Relaxed structures: P212121 ZnO2H2(010) on P63/mmc WSe2(0001)

2 cells of ZnO2H2(010) on 9 of WSe2(0001), with [100] along [11-20]; the film is strained by +3.9% and +1.6% in the plane and −2.4% along its normal. The learned potential PET-MAD placed the film on the substrate, for up to three pairs of terminations. DFT then relaxed up to 6 Å on each side of the interface, with the rest of the substrate held and the rest of the film rigid, and the same atoms of each slab alone.

The interface (64 H, 64 O, 72 Se, 36 W and 32 Zn atoms), relaxed in r2SCAN+rVV10:
268
Lattice="9.8979 0 0 -4.949 8.5719 0 0 0 57.6" pbc="T T F"
Se 1.656 0.946 6.762
Se 4.955 0.946 6.762
Se 8.255 0.946 6.762
Se 0.006 3.803 6.762
Se 3.306 3.803 6.762
Se 6.605 3.803 6.762
Se -1.643 6.66 6.762
Se 1.656 6.66 6.762
Se 4.955 6.66 6.762
W 0.004 1.898 8.426
W 3.303 1.898 8.426
W 6.602 1.898 8.426
W -1.646 4.755 8.426
W 1.653 4.755 8.426
W 4.953 4.755 8.426
W -3.296 7.613 8.426
W 0.004 7.613 8.426
W 3.303 7.613 8.426
Se 1.654 0.945 10.086
Se 4.953 0.945 10.086
Se 8.252 0.945 10.086
Se 0.004 3.802 10.086
Se 3.303 3.802 10.086
Se 6.603 3.802 10.086
Se -1.646 6.66 10.086
Se 1.653 6.66 10.086
Se 4.953 6.66 10.086
Se 0 1.905 13.402
Se 3.299 1.905 13.402
Se 6.599 1.905 13.402
Se -1.65 4.762 13.402
Se 1.65 4.762 13.402
Se 4.949 4.762 13.402
Se -3.299 7.619 13.402
Se 0 7.619 13.402
Se 3.299 7.619 13.402
W 1.65 0.952 15.069
W 4.949 0.952 15.069
W 8.248 0.952 15.069
W 0 3.81 15.069
W 3.299 3.81 15.069
W 6.599 3.81 15.069
W -1.65 6.667 15.069
W 1.65 6.667 15.069
W 4.949 6.667 15.069
Se 0 1.905 16.735
Se 3.299 1.905 16.735
Se 6.599 1.905 16.735
Se -1.65 4.762 16.735
Se 1.65 4.762 16.735
Se 4.949 4.762 16.735
Se -3.299 7.619 16.735
Se 0 7.619 16.735
Se 3.299 7.619 16.735
Se 1.65 0.952 19.944
Se 4.949 0.952 19.944
Se 8.248 0.952 19.944
Se 0 3.81 19.944
Se 3.299 3.81 19.944
Se 6.599 3.81 19.944
Se -1.65 6.667 19.944
Se 1.65 6.667 19.944
Se 4.949 6.667 19.944
W 0 1.905 21.61
W 3.299 1.905 21.61
W 6.599 1.905 21.61
W -1.65 4.762 21.61
W 1.65 4.762 21.61
W 4.949 4.762 21.61
W -3.299 7.619 21.61
W 0 7.619 21.61
W 3.299 7.619 21.61
Se 1.65 0.952 23.276
Se 4.949 0.952 23.276
Se 8.248 0.952 23.276
Se 0 3.81 23.276
Se 3.299 3.81 23.276
Se 6.599 3.81 23.276
Se -1.65 6.667 23.276
Se 1.65 6.667 23.276
Se 4.949 6.667 23.276
Se -0.004 0.005 26.512
Se 3.3 0.002 26.522
Se 6.587 0.009 26.515
Se -1.646 2.865 26.533
Se 1.644 2.853 26.545
Se 4.934 2.855 26.52
Se 3.283 5.706 26.521
Se 6.6 5.702 26.539
Se -0.004 5.71 26.556
W -0.011 1.895 28.202
W 3.301 1.896 28.2
W 6.591 1.918 28.181
W -1.652 4.748 28.215
W 1.654 4.757 28.207
W 4.928 4.752 28.184
W -3.304 7.625 28.178
W -0.003 7.634 28.197
W 3.292 7.621 28.17
Se 6.606 0.028 29.829
Se 6.568 5.719 29.839
Se 4.939 8.553 29.837
Se 1.646 2.839 29.867
Se 8.24 2.84 29.875
Se 4.943 2.855 29.867
Se 0.01 5.723 29.872
Se 3.3 5.727 29.858
Se -1.662 8.567 29.856
H 1.964 3.692 32.399
H 7.091 3.8 32.412
O -3.202 7.714 32.438
O 4.757 0.623 32.485
Zn 5.928 6.023 32.542
O 1.759 7.524 32.506
H 1.045 8.25 32.493
H -3.948 8.406 32.506
O -0.28 0.714 32.603
Zn 0.835 5.911 32.563
O 1.953 4.419 33.035
H 5.042 1.297 33.127
O 6.956 4.479 33.083
H 3.556 5.515 33.18
H -0.009 1.345 33.293
H -1.489 5.541 33.327
Zn -1.533 8.133 33.304
Zn 3.408 8.068 33.322
O 4.227 6.189 33.397
O -0.808 6.225 33.484
H 6.388 1.333 34.839
O 0.737 2.04 34.818
O 5.688 2.022 34.761
H 1.438 1.35 34.877
Zn 1.63 3.742 34.881
Zn 6.571 3.723 34.883
O 7.841 0.334 35.037
O 2.903 0.367 35.026
H -0.023 5.64 34.996
H 4.947 5.62 34.968
O 0.431 5.083 35.665
O 5.386 5.079 35.66
H -2.406 8.323 35.7
H 2.522 8.306 35.721
Zn -0.857 1.627 35.858
Zn 4.116 1.643 35.853
H -1.029 4.048 35.882
H 3.929 4.064 35.876
O -1.75 3.387 35.983
O 3.211 3.4 35.973
O -3.103 7.658 37.206
O 1.844 7.656 37.212
Zn 0.91 5.947 37.346
Zn 5.859 5.947 37.346
H -3.793 8.356 37.307
H 1.155 8.356 37.307
O -0.307 0.755 37.507
O 4.642 0.755 37.507
H 2.479 4.054 37.465
H 7.428 4.054 37.465
H 0.041 1.347 38.219
H 4.99 1.347 38.219
O 2.138 4.652 38.174
O 7.087 4.652 38.174
Zn -1.543 8.041 38.337
Zn 3.406 8.041 38.337
H -1.374 5.655 38.369
H 3.575 5.655 38.369
O -0.649 6.309 38.494
O 4.3 6.309 38.494
O 0.696 2.034 39.661
O 5.645 2.034 39.661
H 1.387 1.338 39.772
H 6.335 1.338 39.772
Zn 1.63 3.746 39.815
Zn 6.579 3.746 39.815
H 0.064 5.649 39.924
H 5.013 5.649 39.924
O 2.854 0.365 39.973
O 7.803 0.365 39.973
O 0.401 5.049 40.634
O 5.35 5.049 40.634
H -2.443 8.345 40.684
H 2.506 8.345 40.684
Zn -0.864 1.651 40.808
Zn 4.085 1.651 40.808
H -1.032 4.029 40.836
H 3.917 4.029 40.836
O -1.761 3.379 40.959
O 3.188 3.379 40.959
O -3.104 7.659 42.129
O 1.845 7.659 42.129
H -3.793 8.356 42.243
H 1.155 8.356 42.243
Zn 0.91 5.947 42.282
Zn 5.859 5.947 42.282
O -0.307 0.755 42.443
O 4.642 0.755 42.443
H 2.479 4.054 42.401
H 7.428 4.054 42.401
O 2.138 4.652 43.11
O 7.087 4.652 43.11
H 0.041 1.347 43.155
H 4.99 1.347 43.155
H -1.374 5.655 43.306
H 3.575 5.655 43.306
Zn -1.543 8.041 43.273
Zn 3.406 8.041 43.273
O -0.649 6.309 43.43
O 4.3 6.309 43.43
O 0.696 2.034 44.597
O 5.645 2.034 44.597
H 1.387 1.338 44.708
H 6.335 1.338 44.708
Zn 1.63 3.746 44.751
Zn 6.579 3.746 44.751
O 2.854 0.365 44.909
O 7.803 0.365 44.909
H 0.064 5.649 44.86
H 5.013 5.649 44.86
O 0.401 5.049 45.57
O 5.35 5.049 45.57
H -2.443 8.345 45.621
H 2.506 8.345 45.621
Zn -0.864 1.651 45.745
Zn 4.085 1.651 45.745
H -1.032 4.029 45.772
H 3.917 4.029 45.772
O -1.761 3.379 45.895
O 3.188 3.379 45.895
O -3.125 7.668 47.087
O 1.824 7.668 47.087
Zn 0.931 5.904 47.234
Zn 5.88 5.904 47.234
H -3.848 8.326 47.193
H 1.101 8.326 47.193
O -0.336 0.769 47.397
O 4.613 0.769 47.397
H 2.48 4.024 47.474
H 7.429 4.024 47.474
H 0.113 1.342 48.057
H 5.062 1.342 48.057
O 2.125 4.653 48.135
O 7.074 4.653 48.135
H -1.355 5.622 48.236
H 3.594 5.622 48.236
Zn -1.543 8.004 48.175
Zn 3.406 8.004 48.175
O -0.655 6.315 48.295
O 4.294 6.315 48.295
O 0.829 2 49.579
O 5.778 2 49.579
H 1.455 1.288 49.801
H 6.404 1.288 49.801
Zn 1.607 3.908 49.919
Zn 6.556 3.908 49.919
O 3.048 0.24 49.963
O 7.997 0.24 49.963
H -0.056 5.58 49.95
H 4.893 5.58 49.95
Zn -0.911 1.852 50.316
Zn 4.038 1.852 50.316
O 0.217 4.947 50.632
O 5.166 4.947 50.632
H -1.887 8.138 50.651
H 3.063 8.138 50.651
H -1.014 4.099 50.844
H 3.935 4.099 50.844
O -1.757 3.379 50.868
O 3.192 3.379 50.868

The strained slab of P212121 ZnO2H2(010) alone (64 H, 64 O and 32 Zn atoms), relaxed in r2SCAN+rVV10:
160
Lattice="9.8979 0 0 -4.949 8.5719 0 0 0 32" pbc="T T F"
O -3.122 7.665 6.677
O 1.829 7.666 6.674
H -3.868 8.375 6.705
H 1.086 8.38 6.699
O -0.157 0.662 6.917
O 4.788 0.661 6.92
H 1.978 3.872 6.885
H 6.928 3.872 6.888
Zn 0.983 6.147 7.251
Zn 5.931 6.146 7.254
H 0.125 1.293 7.598
H 5.07 1.291 7.602
O 1.981 4.535 7.583
O 6.931 4.536 7.586
Zn -1.541 8.185 7.643
Zn 3.411 8.185 7.639
H -1.382 5.566 7.738
H 3.568 5.566 7.745
O -0.762 6.283 7.966
O 4.188 6.283 7.972
O 0.724 2.028 9.243
O 5.672 2.027 9.245
H 1.429 1.341 9.304
H 6.378 1.341 9.306
O 2.887 0.357 9.416
O 7.839 0.355 9.413
Zn 1.611 3.723 9.369
Zn 6.561 3.722 9.371
H -0.059 5.621 9.481
H 4.891 5.62 9.48
O 0.408 5.067 10.143
O 5.357 5.067 10.143
H -2.415 8.3 10.081
H 2.537 8.298 10.078
Zn -0.857 1.61 10.302
Zn 4.091 1.611 10.303
H -1.036 4.032 10.367
H 3.912 4.034 10.365
O -1.756 3.371 10.455
O 3.193 3.372 10.453
O -3.113 7.662 11.657
O 1.836 7.662 11.657
Zn 0.9 5.949 11.805
Zn 5.849 5.949 11.805
H -3.804 8.358 11.767
H 1.145 8.358 11.767
H 2.469 4.056 11.924
H 7.418 4.056 11.924
O -0.318 0.757 11.966
O 4.631 0.757 11.966
O 2.128 4.654 12.633
O 7.077 4.654 12.633
H 0.03 1.349 12.678
H 4.979 1.349 12.678
H -1.385 5.657 12.829
H 3.564 5.657 12.829
Zn -1.553 8.043 12.796
Zn 3.396 8.043 12.796
O -0.659 6.311 12.953
O 4.29 6.311 12.953
O 0.685 2.037 14.121
O 5.634 2.037 14.121
H 1.376 1.341 14.232
H 6.325 1.341 14.232
Zn 1.619 3.748 14.274
Zn 6.568 3.748 14.274
O 2.844 0.367 14.432
O 7.793 0.367 14.432
H 0.053 5.651 14.383
H 5.003 5.651 14.383
O 0.391 5.051 15.093
O 5.339 5.051 15.093
H -2.454 8.347 15.144
H 2.495 8.347 15.144
Zn -0.874 1.653 15.268
Zn 4.075 1.653 15.268
H -1.042 4.031 15.296
H 3.907 4.031 15.296
O -1.771 3.381 15.419
O 3.178 3.381 15.419
O -3.115 7.661 16.589
O 1.834 7.661 16.589
Zn 0.9 5.949 16.741
Zn 5.849 5.949 16.741
H -3.804 8.358 16.703
H 1.145 8.358 16.703
O -0.318 0.757 16.902
O 4.631 0.757 16.902
H 2.469 4.056 16.86
H 7.418 4.056 16.86
H 0.03 1.349 17.615
H 4.979 1.349 17.615
O 2.128 4.654 17.569
O 7.077 4.654 17.569
Zn -1.553 8.043 17.732
Zn 3.396 8.043 17.732
H -1.385 5.657 17.765
H 3.564 5.657 17.765
O -0.659 6.311 17.889
O 4.29 6.311 17.889
O 0.685 2.037 19.057
O 5.634 2.037 19.057
H 1.376 1.341 19.168
H 6.325 1.341 19.168
Zn 1.619 3.748 19.211
Zn 6.568 3.748 19.211
H 0.053 5.651 19.32
H 5.003 5.651 19.32
O 2.844 0.367 19.369
O 7.793 0.367 19.369
O 0.391 5.051 20.029
O 5.339 5.051 20.029
H -2.454 8.347 20.08
H 2.495 8.347 20.08
Zn -0.874 1.653 20.204
Zn 4.075 1.653 20.204
H -1.042 4.031 20.232
H 3.907 4.031 20.232
O -1.771 3.381 20.355
O 3.178 3.381 20.355
O -3.135 7.671 21.547
O 1.814 7.671 21.547
Zn 0.921 5.906 21.694
Zn 5.87 5.906 21.694
H -3.858 8.329 21.653
H 1.091 8.329 21.653
O -0.347 0.772 21.857
O 4.602 0.772 21.857
H 2.469 4.027 21.934
H 7.418 4.027 21.934
H 0.103 1.344 22.516
H 5.052 1.344 22.516
O 2.115 4.655 22.595
O 7.064 4.655 22.595
Zn -1.554 8.006 22.635
Zn 3.395 8.006 22.635
H -1.365 5.625 22.696
H 3.584 5.625 22.696
O -0.666 6.317 22.754
O 4.283 6.317 22.754
O 0.818 2.002 24.039
O 5.767 2.002 24.039
H 1.444 1.29 24.26
H 6.393 1.29 24.26
O 3.038 0.242 24.423
O 7.987 0.242 24.423
Zn 1.596 3.91 24.378
Zn 6.545 3.91 24.378
H -0.067 5.582 24.41
H 4.882 5.582 24.41
Zn -0.921 1.855 24.775
Zn 4.028 1.855 24.775
O 0.206 4.949 25.091
O 5.155 4.949 25.091
H -1.897 8.14 25.11
H 3.052 8.14 25.11
O -1.768 3.381 25.327
O 3.181 3.381 25.327
H -1.024 4.101 25.303
H 3.925 4.101 25.303
